Relaxed structures from a DFT study of an interstitial O2 molecule in amorphous In-Ga-Zn oxide (In:Ga:Zn = 1:4:1)

They can include metastable forms and reference structures, such as a clean host or a free molecule. Learned potentials proposed many of the starting structures, and made any amorphous part.

A periodic cell (Ga48In12O104Zn12, net moment 2 μB), relaxed in r2SCAN:
176
Lattice="12.821 0 0 0 12.821 0 0 0 12.821" pbc="T T T"
O 6.025 4.926 0.133
O 10.883 1.572 0.224
Ga 4.433 1.284 0.322
O 11.858 11.372 0.284
O 6.255 1.858 0.547
O 0.262 7.769 0.536
O 10.456 8.941 0.516
In 3.628 11.167 0.466
O 8.76 3.759 0.6
O 1.412 4.854 0.609
Ga 12.689 1.556 0.67
In 4.513 6.301 0.732
O 2.782 7.407 0.785
O 10.613 6.204 0.869
Zn 7.672 7.249 0.937
Ga 6.913 3.557 0.966
O 3.497 2.803 1.227
O 1.697 10.362 1.222
Ga 7.404 0.567 1.411
O 7.765 9.095 1.495
O 0.71 0.199 1.588
Ga 11.546 7.707 1.592
O 3.791 0.107 1.66
Ga 9.543 5.016 1.772
Ga 1.484 8.6 1.795
Zn 10.059 2.184 1.95
O 5.882 7.425 1.866
Ga 9.423 9.662 1.854
Ga 0.101 11.215 1.869
O 12.819 2.877 2.042
O 4.503 10.126 2.138
Ga 0.568 4.654 2.247
Ga 6.097 9.22 2.353
O 8.318 1.694 2.507
O 8.268 6.121 2.509
O 12.443 9.256 2.468
Zn 2.326 0.89 2.561
O 6.558 12.346 2.634
O 9.441 11.253 2.749
O 6.564 3.789 2.77
O 4.222 5.471 2.814
O 12.492 6.218 2.783
O 10.408 3.906 2.901
Zn 3.518 3.622 3.027
O 11.037 1.011 3.138
Zn 6.233 5.674 3.066
O 10.132 8.434 3.159
Ga 12.506 1.95 3.624
O 1.732 4.361 3.614
O 1.831 8.018 3.554
Zn 5.181 0.544 3.696
O 12.187 11.426 3.671
Ga 7.803 11.515 3.732
Ga 7.534 2.633 3.875
O 6.88 9.915 3.931
Ga 3.83 10.4 3.857
O 3.668 1.864 3.976
Ga 11.386 9.631 4.068
O 1.176 1.024 4.19
In 3.374 6.8 4.189
O 2.047 10.888 4.152
Ga 10.521 12.402 4.174
In 8.751 7.108 4.285
Ga 12.208 6.682 4.517
O 4.388 8.685 4.467
O 6.559 6.618 4.709
O 6.446 1.573 4.848
Ga 10.362 4.136 4.757
O 10.483 6.047 4.786
O 4.552 11.825 4.779
O 8.779 12.587 4.855
O 12.052 3.083 5.03
O 8.614 3.525 5.043
Ga 0.735 12.181 5.022
O 12.245 8.374 5.176
In 1.316 9.298 5.269
Zn 1.084 4.259 5.417
O 10.47 10.445 5.51
Ga 2.856 1.513 5.617
In 6.239 8.735 5.574
O 11.675 0.216 5.695
O 8.291 8.349 5.819
O 2.693 5.779 5.893
O 0.073 5.935 6.166
Ga 6.172 5.794 6.346
O 0.335 10.88 6.342
O 1.927 0.093 6.41
Zn 5.75 2.446 6.41
O 5.104 4.305 6.389
O 2.288 3.102 6.453
Ga 11.535 1.93 6.577
Ga 4.861 12.011 6.578
O 10.478 4.27 6.679
O 2.443 8.33 6.699
In 8.315 0.409 6.829
O 4.365 1.061 6.768
O 7.808 5.325 6.924
O 5.092 9.965 6.948
O 6.668 12.036 6.911
O 9.762 1.868 6.961
Ga 8.761 3.509 7.049
In 9.787 9.005 7.047
Ga 11.353 11.492 6.976
O 5.375 7.303 7.058
Ga 3.45 4.48 7.191
Ga 11.317 5.755 7.264
Ga 1.529 6.793 7.273
O 7.285 2.366 7.634
Ga 4.071 8.505 7.565
O 12.642 2.605 7.832
O 10.044 6.982 7.836
O 9.686 11.973 7.822
Ga 1.264 12.363 8.025
O 11.28 9.947 8.194
O 12.285 12.661 8.239
Zn 1.709 2.542 8.363
O 2.521 5.668 8.391
O 0.374 7.787 8.434
O 8.284 9.654 8.386
Ga 8.614 5.911 8.467
In 6.382 10.783 8.596
O 3.646 3.291 8.748
O 4.447 11.848 8.674
Zn 4.256 1.042 8.781
O 12.101 5.268 8.825
Ga 0.079 9.528 8.928
O 1.488 10.736 8.882
O 8.795 4.13 8.973
O 2.223 0.763 9.194
O 3.681 8.74 9.316
Ga 12.088 3.558 9.434
Ga 7.267 3.006 9.452
Ga 9.242 11.224 9.492
O 7.654 6.834 9.709
Ga 11.519 0.469 9.777
O 7.568 12.029 9.76
O 5.667 1.815 9.892
Ga 8.009 8.614 9.928
O 11.019 2.195 10.01
O 1.056 3.506 10.004
Zn 12.416 6.784 9.957
In 3.213 10.804 10.034
Ga 2.09 5.02 10.067
O 6.299 9.287 10.095
O 6.128 4.378 10.182
Ga 4.536 3.309 10.413
O 10.351 12.187 10.632
O 9.31 9.683 10.732
Ga 4.793 8.505 10.795
O 12.503 9.839 10.822
O 8.065 2.14 10.874
O 1.264 6.427 10.896
O 0.075 0.219 10.982
O 10.944 7.428 10.962
Ga 1.855 0.949 11.074
In 6.847 0.447 11.251
O 10.833 4.573 11.269
Ga 6.688 5.799 11.258
O 3.367 4.56 11.386
O 3.508 1.969 11.538
In 9.81 2.854 11.624
O 5.288 6.999 11.635
Ga 10.888 9.171 11.556
O 3.823 9.762 11.723
Ga 0.31 11.364 11.734
O 2.18 11.907 11.659
Ga 10.097 6.096 11.889
O 8.257 6.394 12.164
O 7.189 10.577 12.226
O 5.075 12.575 12.184
O 1.127 2.162 12.338
Ga 2.457 3.42 12.647
Zn 10.242 12.479 12.578
Ga 1.42 6.555 12.675
O 6.178 10.145 12.719
O 8.351 12.797 12.819

A periodic cell (Ga48In12O104Zn12, net moment 2 μB), relaxed in HSE06:
176
Lattice="12.821 0 0 0 12.821 0 0 0 12.821" pbc="T T T"
O 8.339 12.811 0.009
O 10.879 1.589 0.219
O 6.012 4.954 0.159
Ga 4.436 1.273 0.311
O 11.866 11.383 0.275
O 0.267 7.75 0.548
O 10.459 8.961 0.512
In 3.62 11.16 0.457
O 6.241 1.881 0.569
O 8.739 3.776 0.605
O 1.418 4.845 0.616
Ga 12.686 1.567 0.66
In 4.518 6.334 0.75
O 2.78 7.401 0.775
O 10.579 6.232 0.891
Ga 6.899 3.576 0.979
Zn 7.67 7.254 0.963
O 3.485 2.792 1.226
O 1.698 10.36 1.23
Ga 7.392 0.591 1.411
O 7.767 9.101 1.522
O 3.756 0.094 1.609
O 0.693 0.213 1.587
Ga 11.545 7.716 1.588
Ga 9.529 5.019 1.777
Ga 1.477 8.6 1.795
O 5.878 7.442 1.88
Ga 9.43 9.658 1.862
Ga 0.104 11.224 1.856
Zn 10.059 2.184 1.958
O 12.797 2.878 2.039
O 4.513 10.14 2.139
Ga 0.567 4.645 2.248
Ga 6.098 9.231 2.369
O 8.31 1.712 2.509
O 8.266 6.127 2.529
O 12.442 9.254 2.457
Zn 2.328 0.892 2.551
O 6.566 12.373 2.649
O 6.561 3.804 2.783
O 4.215 5.494 2.829
O 12.498 6.204 2.791
O 9.443 11.242 2.759
O 10.393 3.912 2.902
Zn 3.516 3.626 3.019
O 11.03 1.002 3.142
Zn 6.226 5.688 3.084
O 10.142 8.433 3.159
O 1.848 8.03 3.548
Ga 12.503 1.936 3.615
O 1.725 4.33 3.609
Zn 5.203 0.552 3.745
O 12.194 11.418 3.662
Ga 7.806 11.517 3.726
Ga 7.536 2.65 3.878
O 6.864 9.934 3.943
Ga 3.843 10.404 3.86
O 3.664 1.848 3.976
Ga 11.4 9.629 4.064
O 1.17 1.015 4.184
In 3.374 6.816 4.197
O 2.064 10.883 4.17
Ga 10.523 12.389 4.174
In 8.763 7.109 4.29
Ga 12.205 6.68 4.516
O 4.395 8.688 4.472
O 6.574 6.623 4.724
Ga 10.361 4.133 4.756
O 10.484 6.046 4.788
O 4.558 11.822 4.795
O 6.454 1.602 4.863
O 8.783 12.569 4.863
O 12.038 3.069 5.017
O 8.617 3.53 5.048
Ga 0.741 12.177 5.017
O 12.274 8.374 5.153
In 1.329 9.299 5.269
Zn 1.095 4.264 5.415
O 10.485 10.433 5.508
Ga 2.86 1.507 5.619
In 6.245 8.733 5.574
O 11.672 0.203 5.691
O 8.299 8.367 5.795
O 2.689 5.789 5.885
O 0.069 5.937 6.168
O 0.344 10.88 6.332
O 1.915 0.104 6.411
Zn 5.754 2.452 6.435
O 2.299 3.103 6.447
O 5.103 4.318 6.401
Ga 6.174 5.801 6.354
Ga 11.527 1.919 6.551
Ga 4.872 12.01 6.59
O 10.477 4.267 6.673
O 2.442 8.332 6.703
In 8.33 0.399 6.827
O 4.364 1.056 6.772
O 7.799 5.321 6.938
O 5.113 9.965 6.949
O 6.669 12.062 6.945
O 9.76 1.863 6.951
O 5.374 7.311 7.05
In 9.774 9.013 7.044
Ga 11.36 11.48 6.97
Ga 8.762 3.507 7.052
Ga 3.449 4.484 7.187
Ga 11.308 5.753 7.257
Ga 1.525 6.797 7.277
O 7.295 2.367 7.645
Ga 4.077 8.515 7.558
O 12.648 2.574 7.802
O 10.035 6.981 7.813
O 9.687 11.96 7.82
Ga 1.256 12.355 8.02
O 11.288 9.929 8.167
O 12.28 12.646 8.242
Zn 1.727 2.526 8.35
O 2.509 5.66 8.383
O 8.272 9.653 8.37
Ga 8.616 5.908 8.468
O 0.378 7.775 8.453
In 6.385 10.787 8.603
O 3.653 3.298 8.744
O 4.444 11.829 8.676
Zn 4.262 1.024 8.79
O 12.058 5.251 8.828
Ga 0.073 9.517 8.925
O 1.481 10.728 8.876
O 8.793 4.13 8.967
O 2.222 0.751 9.191
O 3.692 8.746 9.309
Ga 12.105 3.527 9.375
Ga 7.273 3.009 9.458
Ga 9.24 11.231 9.493
O 7.669 6.833 9.712
Ga 11.519 0.475 9.773
O 7.566 12.014 9.776
O 5.671 1.817 9.894
Ga 8.008 8.614 9.907
O 11.03 2.203 10.01
O 1.056 3.5 9.968
Zn 12.408 6.752 9.97
In 3.199 10.792 10.021
Ga 2.092 5.004 10.059
O 6.303 9.285 10.085
O 6.137 4.37 10.214
Ga 4.537 3.301 10.406
O 10.348 12.198 10.625
O 9.322 9.674 10.697
Ga 4.798 8.513 10.789
O 12.491 9.842 10.813
O 8.078 2.136 10.871
O 1.258 6.394 10.904
O 0.076 0.219 10.969
O 10.942 7.422 10.976
Ga 1.857 0.939 11.071
In 6.862 0.45 11.249
O 10.792 4.591 11.312
Ga 6.673 5.807 11.273
O 3.358 4.531 11.373
O 3.508 1.949 11.536
Ga 10.882 9.166 11.547
In 9.81 2.867 11.619
O 5.273 7.006 11.634
O 2.17 11.893 11.641
O 3.84 9.783 11.707
Ga 0.298 11.367 11.717
Ga 10.069 6.113 11.911
O 8.234 6.419 12.171
O 7.237 10.543 12.239
O 5.116 12.579 12.19
O 1.126 2.16 12.326
Ga 2.458 3.409 12.647
Zn 10.236 12.501 12.57
Ga 1.42 6.539 12.679
O 6.221 10.133 12.694

A periodic cell (Ga48In12O104Zn12, charge -1, net moment 1 μB), relaxed in r2SCAN:
176
Lattice="12.821 0 0 0 12.821 0 0 0 12.821" pbc="T T T"
O 6.035 4.993 0.135
O 10.876 1.61 0.186
O 7.921 10.265 0.197
O 11.877 11.434 0.239
Ga 4.434 1.314 0.29
O 6.253 1.905 0.489
O 0.227 7.796 0.487
O 10.471 9.053 0.457
O 6.647 10.16 0.532
In 3.704 11.208 0.457
Ga 12.686 1.579 0.626
O 8.715 3.8 0.596
O 1.427 4.887 0.596
O 2.757 7.476 0.626
In 4.459 6.335 0.678
Ga 6.871 3.593 0.962
O 10.458 6.36 0.951
Zn 7.562 7.119 1.027
O 1.735 10.412 1.052
O 3.495 2.822 1.186
Ga 7.395 0.618 1.368
O 0.722 0.235 1.552
O 3.791 0.153 1.64
Ga 11.555 7.832 1.579
Ga 1.558 8.651 1.706
Ga 9.304 9.757 1.685
Ga 9.507 5.029 1.779
O 5.782 7.516 1.785
Ga 0.155 11.235 1.808
Zn 10.055 2.221 1.912
O 12.788 2.912 1.978
O 4.455 10.134 2.145
Ga 0.574 4.679 2.227
O 7.989 8.607 2.256
Ga 6.139 9.307 2.261
O 12.64 9.365 2.415
Zn 2.32 0.914 2.546
O 8.316 1.735 2.482
O 8.133 5.94 2.63
O 6.52 12.467 2.623
O 4.154 5.484 2.688
O 12.533 6.244 2.747
O 9.337 11.288 2.699
O 6.432 3.715 2.767
O 10.428 3.939 2.869
Zn 3.501 3.649 2.984
O 10.41 8.533 3.05
O 11.03 1.06 3.101
Zn 6.157 5.603 3.109
O 1.977 8.016 3.437
Ga 12.496 2.021 3.582
O 1.686 4.25 3.596
O 12.137 11.487 3.608
Zn 5.174 0.639 3.698
Ga 7.739 11.587 3.718
Ga 3.849 10.55 3.829
Ga 7.511 2.639 3.858
In 8.847 7.418 3.935
O 6.654 10.105 3.943
O 3.659 1.917 3.966
Ga 11.541 9.694 4.042
O 2.015 10.989 4.031
Ga 10.488 12.436 4.095
O 1.149 1.069 4.162
In 3.572 6.874 4.19
Ga 12.202 6.724 4.469
Ga 10.312 4.248 4.707
O 10.442 6.166 4.67
O 5.836 6.662 4.684
O 4.178 8.907 4.678
O 4.465 11.979 4.801
O 8.774 12.61 4.835
O 6.463 1.595 4.89
O 11.999 3.123 4.997
O 8.59 3.561 4.996
Ga 0.723 12.207 4.969
O 12.412 8.411 5.101
In 1.502 9.303 5.149
Zn 1.054 4.313 5.39
In 6.144 8.805 5.548
O 10.465 10.39 5.455
Ga 2.835 1.545 5.594
O 8.179 8.287 5.641
O 11.63 0.213 5.656
O 2.667 5.856 5.85
O 0.024 5.959 6.146
O 0.345 10.879 6.25
O 1.894 0.133 6.378
Zn 5.715 2.493 6.419
O 2.249 3.139 6.429
O 5.043 4.327 6.433
Ga 6.022 5.876 6.367
Ga 11.494 1.934 6.486
O 10.408 4.372 6.607
Ga 4.848 12.072 6.593
In 8.297 0.455 6.801
O 4.328 1.121 6.781
O 7.692 5.397 6.834
O 2.381 8.414 6.797
O 9.738 1.922 6.941
In 9.674 9.027 6.941
Ga 11.35 11.467 6.914
O 6.653 12.091 6.915
Ga 8.716 3.563 6.985
O 5.069 10.053 6.982
Ga 3.38 4.522 7.17
Ga 11.262 5.829 7.235
Ga 1.48 6.841 7.238
O 5.403 7.413 7.188
O 7.269 2.408 7.608
Ga 4.04 8.584 7.585
O 12.614 2.587 7.748
O 9.659 11.957 7.748
O 9.966 7.046 7.765
Ga 1.248 12.357 7.983
O 11.254 9.931 8.108
O 12.266 12.641 8.211
Zn 1.695 2.533 8.304
O 8.174 9.61 8.277
O 2.455 5.699 8.357
Ga 8.521 5.977 8.369
O 0.3 7.769 8.429
In 6.365 10.819 8.609
O 4.446 11.909 8.7
Zn 4.236 1.084 8.789
O 3.602 3.347 8.754
O 11.96 5.275 8.814
O 1.49 10.732 8.835
O 8.748 4.205 8.885
Ga 0.054 9.537 8.859
O 2.195 0.784 9.148
Ga 12.081 3.545 9.304
Ga 7.261 3.051 9.42
O 3.745 8.822 9.354
Ga 9.258 11.286 9.445
Ga 11.534 0.512 9.743
O 7.638 6.874 9.689
O 7.588 12.078 9.715
O 5.667 1.858 9.87
O 1.024 3.512 9.92
Ga 8.014 8.656 9.892
O 11.017 2.242 9.985
Ga 2.074 5.012 10.027
Zn 12.349 6.765 9.955
In 3.207 10.834 10.032
O 6.124 4.413 10.178
O 6.386 9.428 10.24
Ga 4.531 3.344 10.393
O 9.371 9.724 10.579
O 10.341 12.257 10.591
O 8.08 2.175 10.819
Ga 4.872 8.595 10.835
O 12.511 9.885 10.764
O 1.198 6.386 10.858
O 0.074 0.25 10.953
Ga 1.85 0.985 11.031
O 10.911 7.464 10.969
In 6.865 0.468 11.223
Ga 6.671 5.858 11.229
O 3.346 4.581 11.362
O 10.764 4.66 11.378
O 3.506 1.985 11.5
Ga 10.902 9.227 11.495
In 9.8 2.905 11.606
O 5.24 7.007 11.572
O 2.199 11.96 11.603
O 3.914 9.851 11.732
Ga 0.345 11.388 11.708
Ga 10.03 6.192 11.946
O 8.191 6.526 12.168
O 5.115 12.605 12.182
O 1.116 2.204 12.289
Zn 10.249 12.519 12.538
Ga 2.448 3.448 12.628
Ga 1.369 6.572 12.628
O 8.36 0.054 12.78

A periodic cell (Ga48In12O104Zn12, charge -1, net moment 1 μB), relaxed in HSE06:
176
Lattice="12.821 0 0 0 12.821 0 0 0 12.821" pbc="T T T"
O 10.876 1.623 0.188
O 6.027 5.016 0.151
O 7.934 10.256 0.208
O 11.888 11.444 0.23
Ga 4.433 1.31 0.283
O 6.239 1.925 0.508
O 0.245 7.78 0.505
O 10.484 9.062 0.451
O 6.683 10.158 0.533
In 3.703 11.202 0.455
Ga 12.685 1.585 0.631
O 8.703 3.812 0.6
O 1.422 4.877 0.596
O 2.762 7.466 0.627
In 4.474 6.366 0.697
Ga 6.863 3.61 0.968
O 10.45 6.368 0.953
Zn 7.573 7.124 1.032
O 1.756 10.407 1.085
O 3.491 2.819 1.18
Ga 7.385 0.642 1.369
O 3.765 0.146 1.603
O 0.708 0.24 1.561
Ga 11.56 7.835 1.568
Ga 1.561 8.648 1.715
Ga 9.323 9.749 1.691
Ga 9.502 5.033 1.779
O 5.796 7.532 1.793
Ga 0.161 11.234 1.794
Zn 10.056 2.223 1.925
O 12.775 2.91 1.985
O 4.479 10.155 2.148
Ga 0.573 4.671 2.227
O 8.003 8.612 2.258
Ga 6.152 9.316 2.265
O 12.639 9.37 2.404
Zn 2.32 0.907 2.547
O 8.309 1.751 2.484
O 8.143 5.954 2.636
O 6.533 12.484 2.631
O 4.153 5.504 2.696
O 9.348 11.278 2.701
O 6.439 3.736 2.772
O 12.538 6.232 2.756
O 10.418 3.946 2.87
Zn 3.502 3.652 2.972
O 10.422 8.53 3.044
O 11.028 1.054 3.107
Zn 6.159 5.621 3.115
O 1.996 8.026 3.443
Ga 12.495 2.011 3.585
O 1.686 4.236 3.587
O 12.144 11.482 3.608
Zn 5.188 0.642 3.732
Ga 7.75 11.585 3.705
Ga 3.862 10.542 3.833
Ga 7.511 2.659 3.858
In 8.865 7.425 3.93
O 6.671 10.103 3.942
O 3.647 1.902 3.967
Ga 11.548 9.696 4.037
O 2.035 10.98 4.062
Ga 10.494 12.431 4.098
O 1.141 1.058 4.165
In 3.576 6.879 4.201
Ga 12.197 6.725 4.466
Ga 10.309 4.249 4.706
O 10.444 6.167 4.668
O 5.822 6.657 4.699
O 4.202 8.901 4.671
O 4.483 11.965 4.81
O 8.779 12.589 4.838
O 6.464 1.622 4.892
O 11.987 3.114 4.992
O 8.589 3.57 4.999
Ga 0.726 12.199 4.971
O 12.427 8.412 5.077
In 1.501 9.301 5.152
Zn 1.082 4.334 5.384
In 6.152 8.798 5.543
O 10.47 10.373 5.457
Ga 2.831 1.541 5.598
O 8.182 8.29 5.622
O 11.622 0.205 5.658
O 2.664 5.853 5.847
O 0.021 5.968 6.146
O 0.343 10.875 6.245
O 1.884 0.136 6.383
Zn 5.718 2.492 6.437
O 2.248 3.135 6.432
Ga 6.015 5.878 6.378
Ga 11.486 1.932 6.473
O 5.039 4.332 6.46
O 10.403 4.373 6.602
Ga 4.859 12.072 6.597
In 8.314 0.445 6.794
O 4.324 1.115 6.782
O 7.681 5.399 6.841
O 2.394 8.406 6.783
O 9.731 1.921 6.924
In 9.664 9.027 6.937
Ga 11.349 11.457 6.91
Ga 8.713 3.563 6.985
O 5.091 10.056 6.977
O 6.652 12.125 6.951
Ga 3.374 4.516 7.179
Ga 11.258 5.825 7.23
Ga 1.483 6.844 7.239
O 5.404 7.422 7.184
O 7.276 2.41 7.616
Ga 4.05 8.597 7.578
O 12.597 2.565 7.75
O 9.96 7.044 7.744
O 9.659 11.953 7.755
Ga 1.239 12.357 7.984
O 11.255 9.916 8.087
O 12.259 12.627 8.212
Zn 1.685 2.528 8.306
O 8.165 9.611 8.26
O 2.443 5.691 8.352
Ga 8.52 5.977 8.364
O 0.314 7.771 8.437
In 6.367 10.827 8.612
O 4.44 11.89 8.701
Zn 4.234 1.066 8.795
O 3.59 3.35 8.761
O 11.935 5.269 8.813
O 1.482 10.731 8.831
O 8.739 4.208 8.877
Ga 0.047 9.536 8.852
O 2.191 0.778 9.149
Ga 12.071 3.539 9.29
O 3.745 8.828 9.345
Ga 7.261 3.055 9.423
Ga 9.255 11.291 9.452
Ga 11.525 0.52 9.731
O 7.649 6.874 9.688
O 7.584 12.058 9.74
O 5.663 1.86 9.869
O 1.008 3.516 9.907
Ga 8.006 8.657 9.867
O 11.007 2.245 9.986
Ga 2.071 5 10.023
Zn 12.356 6.752 9.955
In 3.194 10.827 10.024
O 6.125 4.407 10.2
O 6.379 9.421 10.214
Ga 4.527 3.337 10.389
O 9.37 9.712 10.554
O 10.343 12.26 10.587
O 8.079 2.177 10.819
Ga 4.869 8.601 10.825
O 12.492 9.886 10.752
O 0.071 0.258 10.932
O 1.2 6.368 10.867
Ga 1.85 0.973 11.033
O 10.916 7.453 10.978
In 6.872 0.47 11.226
Ga 6.661 5.863 11.237
O 3.335 4.557 11.351
O 10.737 4.655 11.393
O 3.502 1.97 11.498
Ga 10.891 9.215 11.481
In 9.793 2.904 11.608
O 5.238 7.021 11.575
O 2.176 11.942 11.586
O 3.927 9.871 11.717
Ga 0.318 11.398 11.675
Ga 10.02 6.191 11.95
O 8.185 6.523 12.168
O 5.137 12.614 12.186
O 1.117 2.193 12.29
Zn 10.243 12.54 12.532
Ga 2.445 3.439 12.626
Ga 1.379 6.561 12.633
O 8.35 0.076 12.787

A periodic cell (Ga48In12O104Zn12, charge -2), relaxed in r2SCAN:
176
Lattice="12.821 0 0 0 12.821 0 0 0 12.821" pbc="T T T"
O 7.766 9.813 0.023
O 6.006 4.967 0.126
O 10.862 1.599 0.188
O 11.795 11.387 0.246
Ga 4.437 1.344 0.256
In 3.836 11.217 0.395
O 6.259 1.892 0.5
O 0.195 7.774 0.513
O 10.459 9.018 0.516
Ga 12.68 1.568 0.586
O 8.707 3.778 0.598
O 1.435 4.889 0.591
O 2.749 7.506 0.566
In 4.47 6.372 0.665
O 6.612 10.392 0.744
O 1.567 10.454 0.788
O 10.491 6.305 0.945
Ga 6.858 3.585 0.967
Zn 7.651 7.304 0.999
O 3.553 2.874 1.138
Ga 7.372 0.579 1.38
Ga 9.067 9.897 1.36
O 0.664 0.211 1.545
O 3.734 0.162 1.549
Ga 11.517 7.802 1.604
Ga 1.529 8.705 1.624
Ga 9.473 5.027 1.776
O 5.829 7.542 1.76
Ga 0.027 11.248 1.825
Zn 10.032 2.221 1.905
O 12.76 2.908 1.946
O 4.341 10.114 2.14
Ga 0.588 4.656 2.226
Ga 6.106 9.349 2.2
O 8.1 8.651 2.355
O 12.655 9.421 2.424
O 8.297 1.72 2.488
Zn 2.301 0.818 2.555
O 8.135 5.974 2.622
O 9.265 11.265 2.576
O 4.163 5.508 2.66
O 6.472 12.52 2.687
O 6.427 3.732 2.778
O 12.55 6.184 2.785
Zn 3.534 3.64 2.947
O 10.386 3.937 2.88
O 11.011 1.077 3.116
Zn 6.18 5.658 3.056
O 2.013 8.08 3.336
O 10.661 8.214 3.263
Ga 12.495 2.036 3.561
O 1.712 4.171 3.568
Ga 7.725 11.527 3.65
O 12.076 11.492 3.639
Zn 5.212 0.677 3.806
Ga 3.851 10.588 3.83
Ga 7.513 2.655 3.859
O 6.551 10.112 3.921
O 3.676 1.908 3.963
In 8.855 7.427 3.963
O 1.995 11.037 3.99
O 1.14 1.066 4.132
In 3.557 6.897 4.143
Ga 11.572 9.665 4.08
Ga 10.487 12.466 4.122
Ga 12.081 6.808 4.427
Ga 10.314 4.216 4.724
O 5.827 6.689 4.664
O 4.103 8.942 4.718
O 10.406 6.115 4.825
O 4.426 12.001 4.844
O 8.77 12.515 4.806
O 6.52 1.614 4.96
O 11.995 3.118 4.984
O 8.574 3.58 5.011
Ga 0.713 12.229 4.98
In 1.581 9.316 5.115
O 12.524 8.427 5.15
Zn 1.085 4.398 5.35
In 6.12 8.804 5.528
O 10.491 10.331 5.488
Ga 2.846 1.576 5.596
O 11.626 0.221 5.68
O 8.162 8.317 5.662
O 2.657 5.878 5.799
O 0.011 5.973 6.135
Ga 6.03 5.884 6.342
O 0.37 10.915 6.272
O 1.886 0.178 6.375
O 2.241 3.169 6.413
O 5.033 4.346 6.401
Ga 11.478 1.961 6.494
Zn 5.715 2.522 6.46
O 10.429 4.278 6.649
Ga 4.831 12.076 6.633
In 8.286 0.43 6.758
O 4.331 1.145 6.792
O 2.367 8.42 6.808
O 9.71 1.892 6.908
O 7.684 5.401 6.863
Ga 11.363 11.463 6.941
O 6.647 12.072 6.895
Ga 8.705 3.552 7
In 9.683 9.015 6.978
O 5.074 10.034 6.994
Ga 3.371 4.554 7.145
Ga 11.24 5.798 7.186
Ga 1.42 6.87 7.219
O 5.395 7.399 7.179
O 7.266 2.413 7.632
Ga 4.032 8.563 7.579
O 9.652 11.931 7.713
O 12.612 2.577 7.754
O 9.968 7.026 7.767
Ga 1.249 12.344 7.965
O 11.268 9.947 8.161
Zn 1.697 2.546 8.292
O 2.433 5.726 8.32
O 8.232 9.614 8.349
O 12.28 12.63 8.263
Ga 8.516 5.984 8.402
O 0.295 7.791 8.455
In 6.399 10.795 8.586
O 3.611 3.379 8.73
O 4.456 11.919 8.668
Zn 4.229 1.097 8.807
O 11.947 5.273 8.786
O 1.518 10.726 8.823
O 8.749 4.205 8.902
Ga 0.068 9.551 8.924
O 2.182 0.795 9.144
Ga 12.085 3.55 9.302
O 3.746 8.798 9.348
Ga 7.261 3.05 9.436
Ga 9.289 11.276 9.431
O 7.679 6.896 9.742
O 7.604 12.066 9.695
Ga 11.626 0.466 9.846
O 5.668 1.873 9.871
O 1.034 3.535 9.903
Zn 12.314 6.761 9.931
O 11.107 2.21 10.044
Ga 2.066 5.043 10
Ga 8.049 8.686 9.995
In 3.235 10.823 10.004
O 6.138 4.427 10.178
O 6.379 9.423 10.206
Ga 4.533 3.372 10.375
O 9.435 9.745 10.629
O 10.311 12.294 10.587
O 8.093 2.163 10.82
Ga 4.887 8.578 10.817
O 12.587 9.866 10.836
O 1.165 6.388 10.854
Ga 1.868 0.957 11.038
O 10.924 7.475 11.001
O 0.121 0.147 11.098
In 6.904 0.442 11.22
O 3.342 4.613 11.329
O 10.763 4.651 11.341
Ga 6.692 5.843 11.267
O 3.509 2.018 11.472
In 9.816 2.891 11.599
O 5.261 7.003 11.569
Ga 10.963 9.238 11.562
O 2.334 11.984 11.573
O 3.919 9.823 11.712
Ga 10.048 6.178 11.947
Ga 0.521 11.267 11.927
O 5.128 12.642 12.13
O 8.213 6.474 12.213
O 1.136 2.203 12.284
Zn 10.234 12.492 12.538
Ga 2.461 3.465 12.599
Ga 1.352 6.57 12.623
O 8.346 0.008 12.799
